Relaxed structures from a DFT study of Ti-Si divacancy in TiSi (Pnma)

They can include metastable forms and reference structures, such as a clean host or a free molecule. Learned potentials proposed many of the starting structures, and made any amorphous part.

A periodic cell (47 Si and 47 Ti atoms), relaxed in r2SCAN:
94
Lattice="6.5063 0 9.9791 6.5063 0 -9.9791 6.5063 10.8941 0" pbc="T T T"
Si 12.726 9.99 -8.199
Ti 10.9 8.173 -8.131
Si 6.837 0.908 -6.756
Ti 8.557 2.779 -6.835
Ti 8.611 6.349 -6.84
Si 13.272 8.156 -6.764
Si 10.044 4.525 -5.714
Si 10.042 8.174 -5.711
Ti 5.358 2.717 -5.633
Ti 11.863 6.338 -5.636
Ti 11.864 9.993 -5.634
Ti 7.644 0.908 -4.366
Si 9.527 2.641 -4.375
Ti 7.675 4.515 -4.362
Ti 14.181 8.195 -4.361
Si 16.033 10.07 -4.375
Si 9.478 6.353 -4.271
Si 9.47 9.988 -4.268
Si 6.223 2.719 -3.224
Si 6.225 6.348 -3.222
Si 12.731 6.362 -3.222
Si 12.729 9.991 -3.224
Ti 4.395 0.908 -3.138
Ti 10.932 0.908 -3.142
Ti 10.904 4.527 -3.145
Ti 10.9 8.175 -3.125
Ti 8.633 2.723 -1.894
Ti 8.62 6.348 -1.856
Ti 15.126 6.362 -1.856
Ti 15.139 9.987 -1.894
Si 6.805 0.908 -1.775
Si 6.802 4.536 -1.78
Si 13.308 4.548 -1.768
Si 6.801 8.162 -1.768
Si 13.309 8.174 -1.78
Ti 8.62 9.995 -1.844
Si 3.577 0.908 -0.713
Si 10.046 0.908 -0.734
Ti 5.373 2.74 -0.661
Si 3.521 4.523 -0.696
Si 10.044 4.536 -0.728
Si 10.027 8.187 -0.696
Si 16.55 8.174 -0.728
Ti 11.879 9.97 -0.661
Ti 11.874 2.725 -0.638
Ti 5.355 6.344 -0.647
Ti 11.861 6.366 -0.647
Ti 18.38 9.985 -0.638
Ti 1.154 0.908 0.65
Ti 7.649 0.908 0.641
Ti 7.645 4.523 0.643
Ti 14.173 4.517 0.65
Ti 7.667 8.193 0.65
Ti 14.152 8.188 0.644
Si 9.465 2.72 0.712
Si 9.463 6.349 0.717
Si 15.97 6.361 0.717
Si 15.972 9.991 0.712
Si 3.073 2.656 0.796
Si 9.579 10.054 0.796
Si 6.103 2.664 1.798
Si 12.725 2.72 1.78
Ti 10.9 4.537 1.848
Si 6.23 6.358 1.759
Si 12.736 6.352 1.759
Si 12.609 10.047 1.798
Ti 10.895 0.908 1.85
Ti 4.402 4.564 1.862
Ti 10.908 8.147 1.862
Ti 8.613 2.714 3.127
Ti 8.611 6.361 3.139
Ti 8.557 9.932 3.144
Ti 15.12 9.996 3.127
Si 6.72 0.908 3.24
Si 6.796 4.527 3.187
Si 13.272 4.554 3.215
Si 13.302 8.184 3.187
Si 10.04 0.908 4.263
Si 10.042 4.536 4.268
Ti 11.863 6.373 4.343
Si 10.044 8.185 4.265
Ti 5.408 2.783 4.396
Ti 11.914 9.928 4.395
Ti 7.639 0.908 5.624
Ti 7.649 4.543 5.619
Ti 14.155 8.168 5.619
Si 9.47 2.722 5.711
Si 9.478 6.357 5.708
Si 6.239 2.729 6.783
Ti 10.904 8.183 6.834
Si 12.745 9.982 6.782
Ti 10.9 4.535 6.854
Ti 8.62 2.715 8.135
Si 6.802 0.908 8.217

A periodic cell (47 Si and 47 Ti atoms), relaxed in r2SCAN:
94
Lattice="6.5063 0 9.9791 6.5063 0 -9.9791 6.5063 10.8941 0" pbc="T T T"
Si 12.735 10.006 -8.168
Ti 10.906 8.177 -8.125
Si 6.948 0.968 -6.767
Ti 8.608 6.373 -6.843
Si 13.283 8.166 -6.746
Si 9.932 4.444 -5.789
Si 10.042 8.177 -5.711
Ti 5.351 2.718 -5.638
Ti 11.845 6.334 -5.629
Ti 11.857 10.001 -5.637
Si 16.019 10.055 -4.364
Ti 7.654 0.892 -4.332
Si 9.507 2.674 -4.334
Ti 7.666 4.529 -4.321
Si 9.492 6.335 -4.296
Ti 14.18 8.186 -4.343
Si 9.467 9.991 -4.269
Ti 10.904 0.927 -3.159
Si 6.221 2.718 -3.23
Si 6.217 6.351 -3.218
Si 12.725 6.366 -3.219
Si 12.725 9.989 -3.222
Ti 4.396 0.91 -3.134
Ti 10.899 4.535 -3.142
Ti 10.899 8.176 -3.137
Ti 8.621 2.736 -1.866
Ti 8.619 6.35 -1.867
Ti 15.122 6.357 -1.85
Ti 15.133 9.987 -1.886
Si 6.799 0.912 -1.775
Si 6.787 4.534 -1.771
Si 13.292 4.545 -1.78
Si 6.79 8.167 -1.77
Si 13.299 8.178 -1.771
Ti 8.613 9.993 -1.849
Si 3.533 0.93 -0.712
Si 10.043 0.91 -0.735
Si 3.531 4.52 -0.714
Si 10.046 4.542 -0.725
Si 10.042 8.175 -0.721
Si 16.548 8.173 -0.719
Ti 5.357 2.717 -0.637
Ti 11.864 2.727 -0.637
Ti 5.352 6.347 -0.636
Ti 11.875 6.357 -0.629
Ti 11.858 9.997 -0.636
Ti 18.382 9.989 -0.625
Ti 1.143 0.892 0.62
Ti 7.637 0.912 0.646
Ti 7.651 4.543 0.638
Ti 14.145 4.559 0.614
Ti 14.151 8.165 0.647
Si 9.466 2.721 0.716
Si 9.474 6.355 0.719
Si 15.98 6.356 0.728
Ti 7.652 8.188 0.653
Si 9.481 9.991 0.729
Si 15.974 9.996 0.719
Si 2.932 2.73 0.805
Ti 4.414 0.911 1.829
Si 6.219 2.731 1.782
Si 12.764 2.728 1.764
Ti 4.432 4.55 1.838
Si 12.726 6.339 1.804
Si 6.227 6.364 1.772
Si 12.719 9.988 1.775
Ti 10.912 0.922 1.86
Ti 10.899 4.532 1.855
Ti 10.901 8.173 1.863
Ti 8.604 2.71 3.131
Ti 8.618 6.359 3.138
Ti 8.606 9.924 3.129
Ti 15.101 9.998 3.135
Si 6.734 0.912 3.235
Si 6.802 4.549 3.216
Si 13.401 4.483 3.205
Si 13.289 8.172 3.223
Si 10.041 0.908 4.263
Si 10.042 4.531 4.265
Ti 11.865 6.34 4.342
Si 10.05 8.168 4.286
Ti 5.395 2.779 4.373
Ti 11.87 9.968 4.351
Ti 7.636 0.911 5.626
Ti 7.646 4.543 5.631
Ti 14.158 8.161 5.629
Si 9.469 2.721 5.707
Si 9.476 6.348 5.713
Si 6.223 2.731 6.769
Ti 10.903 4.531 6.843
Ti 10.892 8.178 6.844
Si 12.72 9.984 6.763
Ti 8.616 2.725 8.122
Si 6.782 0.91 8.198

A periodic cell (47 Si and 47 Ti atoms), relaxed in r2SCAN:
94
Lattice="6.5063 0 9.9791 6.5063 0 -9.9791 6.5063 10.8941 0" pbc="T T T"
Si 12.732 9.994 -8.201
Ti 10.913 8.165 -8.127
Ti 8.587 2.776 -6.838
Ti 8.624 6.334 -6.84
Si 13.31 8.178 -6.762
Si 6.844 0.908 -6.749
Si 10.17 4.461 -5.702
Si 10.032 8.178 -5.721
Ti 5.356 2.716 -5.635
Ti 11.864 6.376 -5.631
Ti 11.863 9.994 -5.636
Ti 7.677 0.927 -4.361
Si 16.032 10.056 -4.368
Si 9.5 2.697 -4.329
Ti 7.655 4.538 -4.347
Si 9.48 6.339 -4.306
Ti 14.181 8.186 -4.345
Si 9.477 9.985 -4.272
Si 6.223 2.721 -3.221
Si 6.218 6.354 -3.214
Si 12.728 6.356 -3.225
Si 12.733 9.995 -3.225
Ti 4.394 0.909 -3.132
Ti 10.892 0.903 -3.121
Ti 10.885 4.542 -3.119
Ti 10.903 8.163 -3.144
Ti 8.617 2.735 -1.868
Ti 15.114 6.349 -1.862
Ti 8.625 6.353 -1.87
Ti 8.609 9.997 -1.862
Ti 15.145 9.984 -1.892
Si 6.808 0.908 -1.779
Si 6.794 4.54 -1.773
Si 13.29 4.517 -1.781
Si 6.792 8.173 -1.774
Si 13.301 8.174 -1.779
Si 3.542 0.912 -0.715
Si 10.031 0.912 -0.72
Si 3.535 4.533 -0.725
Si 10.039 4.539 -0.716
Si 10.049 8.176 -0.727
Si 16.552 8.17 -0.725
Ti 5.364 2.718 -0.644
Ti 11.868 2.72 -0.637
Ti 5.365 6.352 -0.632
Ti 11.869 6.351 -0.65
Ti 11.879 9.993 -0.629
Ti 18.373 9.997 -0.647
Ti 1.151 0.91 0.644
Ti 7.644 0.921 0.649
Ti 7.65 4.532 0.646
Ti 14.16 4.531 0.648
Ti 7.653 8.179 0.644
Ti 14.156 8.172 0.637
Si 2.973 2.724 0.739
Si 9.466 2.724 0.725
Si 9.472 6.361 0.72
Si 15.976 6.357 0.715
Si 9.48 9.988 0.72
Si 15.973 9.988 0.717
Ti 4.392 0.888 1.846
Si 6.183 2.724 1.784
Si 12.73 2.717 1.782
Ti 4.394 4.561 1.829
Si 6.242 6.343 1.794
Si 12.727 6.353 1.768
Si 12.747 10.004 1.798
Ti 10.899 0.91 1.859
Ti 10.898 4.538 1.852
Ti 10.915 8.179 1.861
Ti 8.61 2.722 3.13
Ti 8.604 6.341 3.132
Ti 8.618 9.971 3.127
Ti 15.105 10.01 3.128
Si 13.292 4.544 3.22
Si 13.321 8.159 3.21
Si 6.647 0.971 3.301
Si 6.693 4.477 3.278
Si 10.042 0.909 4.268
Si 10.045 4.536 4.266
Ti 11.865 6.356 4.349
Si 10.033 8.17 4.269
Ti 11.887 9.912 4.348
Ti 7.672 0.896 5.644
Ti 7.679 4.549 5.647
Ti 14.154 8.173 5.628
Si 9.47 2.722 5.705
Si 9.479 6.353 5.71
Si 6.183 2.72 6.681
Ti 10.903 4.536 6.844
Ti 10.894 8.179 6.839
Si 12.723 9.987 6.757
Ti 8.611 2.721 8.125
Si 6.781 0.93 8.197

A periodic cell (47 Si and 47 Ti atoms), relaxed in r2SCAN:
94
Lattice="6.5063 0 9.9791 6.5063 0 -9.9791 6.5063 10.8941 0" pbc="T T T"
Si 12.748 9.996 -8.19
Ti 10.91 8.18 -8.129
Ti 8.641 2.716 -6.821
Ti 8.619 6.353 -6.845
Si 13.313 8.177 -6.757
Si 6.845 0.907 -6.741
Si 10.017 4.525 -5.675
Si 10.038 8.18 -5.713
Ti 5.356 2.713 -5.632
Ti 11.856 6.349 -5.634
Ti 11.862 9.995 -5.632
Ti 7.636 0.907 -4.356
Si 9.581 2.602 -4.322
Ti 7.677 4.516 -4.346
Si 9.46 6.369 -4.272
Ti 14.184 8.193 -4.346
Si 9.463 9.99 -4.266
Si 16.087 10.107 -4.322
Si 6.215 2.721 -3.218
Si 6.225 6.353 -3.226
Si 12.731 6.356 -3.226
Si 12.722 9.988 -3.218
Ti 4.387 0.907 -3.129
Ti 10.886 4.539 -3.143
Ti 10.902 8.174 -3.136
Ti 8.615 2.723 -1.879
Ti 8.613 6.352 -1.852
Ti 15.12 6.356 -1.852
Ti 8.623 9.994 -1.853
Ti 15.121 9.986 -1.88
Si 6.802 0.907 -1.781
Si 6.794 4.539 -1.779
Si 13.295 4.519 -1.809
Si 6.789 8.19 -1.809
Si 13.3 8.169 -1.779
Si 10.083 0.907 -0.787
Si 3.552 0.907 -0.712
Si 3.543 4.536 -0.72
Si 10.046 4.534 -0.73
Si 10.05 8.172 -0.72
Si 16.552 8.175 -0.73
Ti 5.369 2.724 -0.639
Ti 11.885 2.741 -0.609
Ti 11.873 6.343 -0.648
Ti 5.366 6.365 -0.648
Ti 11.876 9.985 -0.639
Ti 18.391 9.967 -0.609
Ti 1.167 0.907 0.648
Ti 7.653 0.907 0.647
Ti 7.661 4.533 0.631
Ti 14.157 4.532 0.631
Ti 7.651 8.177 0.631
Ti 14.167 8.175 0.631
Si 2.98 2.723 0.73
Si 9.48 2.702 0.711
Si 9.48 6.352 0.719
Si 15.986 6.356 0.719
Si 9.487 9.986 0.73
Si 15.986 10.006 0.711
Si 6.225 2.725 1.767
Si 12.748 2.712 1.789
Ti 10.91 4.528 1.85
Si 12.731 6.349 1.769
Si 6.225 6.359 1.769
Si 12.731 9.984 1.767
Ti 4.407 0.907 1.859
Ti 10.903 0.907 1.863
Ti 4.401 4.535 1.877
Ti 10.907 8.174 1.877
Ti 8.604 2.707 3.134
Ti 8.619 6.356 3.134
Ti 15.11 10.001 3.134
Si 6.737 0.907 3.246
Si 6.805 4.547 3.209
Si 13.313 4.531 3.222
Si 13.312 8.161 3.209
Ti 8.641 9.992 3.158
Si 10.038 0.907 4.272
Ti 5.364 2.776 4.317
Si 10.038 4.528 4.266
Ti 11.856 6.359 4.345
Si 10.017 8.183 4.304
Ti 11.87 9.932 4.317
Ti 7.642 0.907 5.631
Ti 7.634 4.513 5.628
Ti 14.141 8.195 5.628
Si 9.463 2.718 5.713
Si 9.459 6.339 5.707
Si 6.088 2.653 6.776
Ti 10.902 4.534 6.843
Ti 10.886 8.169 6.836
Si 12.595 10.056 6.776
Ti 8.623 2.715 8.126
Si 6.761 0.907 8.221

A periodic cell (47 Si and 47 Ti atoms), relaxed in r2SCAN:
94
Lattice="6.5063 0 9.9791 6.5063 0 -9.9791 6.5063 10.8941 0" pbc="T T T"
Si 12.718 10.012 -8.18
Ti 10.894 8.184 -8.144
Ti 8.612 6.381 -6.854
Si 6.986 0.983 -6.77
Si 13.24 8.144 -6.763
Si 9.932 4.458 -5.791
Ti 5.35 2.725 -5.651
Si 10.046 8.193 -5.723
Ti 11.835 6.322 -5.644
Ti 11.871 10.023 -5.647
Si 16.045 10.129 -4.454
Si 9.508 2.638 -4.39
Ti 14.186 8.21 -4.366
Ti 7.644 0.905 -4.349
Ti 7.664 4.552 -4.341
Si 9.49 6.353 -4.306
Si 9.468 9.998 -4.276
Ti 10.928 0.932 -3.166
Si 6.219 2.728 -3.245
Ti 10.901 4.526 -3.172
Si 6.209 6.364 -3.23
Si 12.724 6.372 -3.237
Si 12.724 9.999 -3.234
Ti 4.392 0.92 -3.147
Ti 10.897 8.186 -3.138
Ti 8.629 2.727 -1.909
Ti 8.618 6.352 -1.884
Ti 15.124 6.363 -1.864
Ti 15.148 10.006 -1.929
Si 6.799 0.917 -1.777
Si 6.794 4.542 -1.789
Si 13.299 4.556 -1.784
Si 6.795 8.174 -1.78
Si 13.31 8.185 -1.791
Ti 8.623 10.01 -1.837
Si 3.579 0.929 -0.704
Si 10.044 0.919 -0.744
Ti 5.362 2.749 -0.672
Si 3.521 4.52 -0.702
Si 10.043 4.541 -0.745
Ti 5.342 6.35 -0.656
Si 10.024 8.192 -0.709
Si 16.544 8.184 -0.74
Ti 11.87 9.976 -0.671
Ti 11.87 2.731 -0.641
Ti 11.869 6.372 -0.646
Ti 18.381 9.996 -0.637
Ti 1.16 0.891 0.635
Ti 7.646 0.916 0.638
Ti 7.646 4.538 0.625
Ti 14.163 4.548 0.607
Ti 7.665 8.212 0.638
Ti 14.149 8.18 0.634
Si 9.457 2.728 0.703
Si 9.462 6.353 0.699
Si 15.971 6.367 0.712
Si 15.964 10.004 0.702
Si 9.601 10.07 0.813
Si 3.021 2.671 0.853
Si 6.222 6.367 1.741
Ti 10.897 0.928 1.844
Si 6.114 2.685 1.785
Si 12.76 2.731 1.759
Ti 10.894 4.537 1.839
Ti 4.417 4.561 1.836
Si 12.739 6.336 1.783
Ti 10.904 8.143 1.848
Si 12.614 10.045 1.775
Ti 8.594 2.708 3.117
Ti 8.611 6.361 3.12
Ti 8.532 9.85 3.13
Ti 15.096 10.016 3.121
Si 6.659 0.921 3.238
Si 6.799 4.546 3.169
Si 13.404 4.489 3.188
Si 13.287 8.189 3.179
Ti 3.425 1.204 3.407
Si 10.042 0.917 4.249
Si 10.041 4.534 4.249
Ti 11.873 6.342 4.325
Si 10.058 8.157 4.264
Ti 5.42 2.829 4.413
Ti 11.884 9.952 4.367
Ti 7.651 0.92 5.621
Ti 7.642 4.553 5.606
Ti 14.153 8.171 5.604
Si 9.467 2.731 5.699
Si 9.479 6.36 5.699
Si 6.246 2.735 6.786
Ti 10.898 4.537 6.841
Ti 10.894 8.21 6.817
Si 12.741 9.995 6.765
Ti 8.625 2.715 8.138
Si 6.798 0.913 8.213

A periodic cell (47 Si and 47 Ti atoms), relaxed in r2SCAN:
94
Lattice="6.5063 0 9.9791 6.5063 0 -9.9791 6.5063 10.8941 0" pbc="T T T"
Si 12.726 9.999 -8.215
Ti 10.915 8.167 -8.139
Si 6.809 0.918 -6.769
Ti 8.5 2.849 -6.824
Ti 8.632 6.334 -6.848
Si 13.291 8.165 -6.776
Si 10.168 4.468 -5.706
Si 10.044 8.18 -5.726
Ti 5.362 2.727 -5.638
Ti 11.87 6.365 -5.642
Ti 11.87 9.996 -5.643
Si 16.09 10.141 -4.453
Ti 7.666 0.932 -4.385
Si 9.574 2.637 -4.385
Ti 7.682 4.525 -4.375
Ti 14.201 8.214 -4.367
Si 9.493 6.347 -4.309
Si 9.488 9.991 -4.277
Si 6.235 2.727 -3.231
Si 6.232 6.359 -3.229
Si 12.743 6.368 -3.239
Si 12.746 10.005 -3.238
Ti 4.406 0.917 -3.14
Ti 10.934 0.907 -3.119
Ti 10.902 4.55 -3.128
Ti 10.914 8.175 -3.137
Ti 8.645 2.725 -1.909
Ti 8.637 6.355 -1.88
Ti 15.13 6.357 -1.872
Ti 8.629 10.014 -1.852
Ti 15.17 10.004 -1.933
Si 6.82 0.916 -1.781
Si 6.816 4.543 -1.786
Si 13.307 4.531 -1.784
Si 6.811 8.174 -1.776
Si 13.324 8.183 -1.796
Si 3.588 0.921 -0.71
Si 10.047 0.917 -0.728
Ti 5.387 2.746 -0.666
Si 3.533 4.524 -0.705
Si 10.04 4.543 -0.729
Ti 11.867 6.367 -0.667
Si 10.037 8.197 -0.708
Si 16.563 8.178 -0.743
Ti 11.895 9.977 -0.664
Ti 18.388 10.002 -0.651
Ti 11.879 2.733 -0.648
Ti 5.37 6.347 -0.645
Ti 7.659 0.924 0.641
Ti 7.646 4.515 0.648
Ti 14.183 4.521 0.639
Ti 7.678 8.204 0.636
Ti 14.168 8.185 0.625
Ti 1.185 0.919 0.674
Si 9.466 2.729 0.708
Si 9.464 6.362 0.706
Si 15.98 6.365 0.703
Si 15.975 9.99 0.7
Si 3.088 2.664 0.829
Si 9.605 10.065 0.799
Si 12.74 6.358 1.74
Ti 10.89 0.912 1.843
Si 6.067 2.648 1.824
Si 12.715 2.729 1.767
Ti 10.892 4.549 1.84
Ti 4.399 4.582 1.838
Si 6.256 6.344 1.776
Si 12.656 10.055 1.802
Ti 10.923 8.162 1.852
Ti 8.63 2.732 3.12
Ti 8.607 6.343 3.123
Ti 8.555 9.935 3.133
Ti 15.119 10.007 3.116
Si 13.254 4.579 3.208
Si 13.338 8.165 3.164
Si 6.692 0.95 3.295
Si 6.699 4.463 3.251
Ti 3.989 1.154 3.559
Si 10.052 0.915 4.26
Si 10.055 4.548 4.261
Ti 11.871 6.384 4.337
Si 10.039 8.172 4.252
Ti 11.954 9.884 4.381
Ti 7.685 0.911 5.648
Ti 7.689 4.561 5.633
Ti 14.169 8.178 5.609
Si 9.482 2.733 5.701
Si 9.494 6.372 5.702
Si 6.217 2.734 6.692
Ti 10.913 4.546 6.847
Ti 10.911 8.216 6.816
Si 12.763 9.998 6.778
Ti 8.629 2.723 8.134
Si 6.812 0.94 8.219
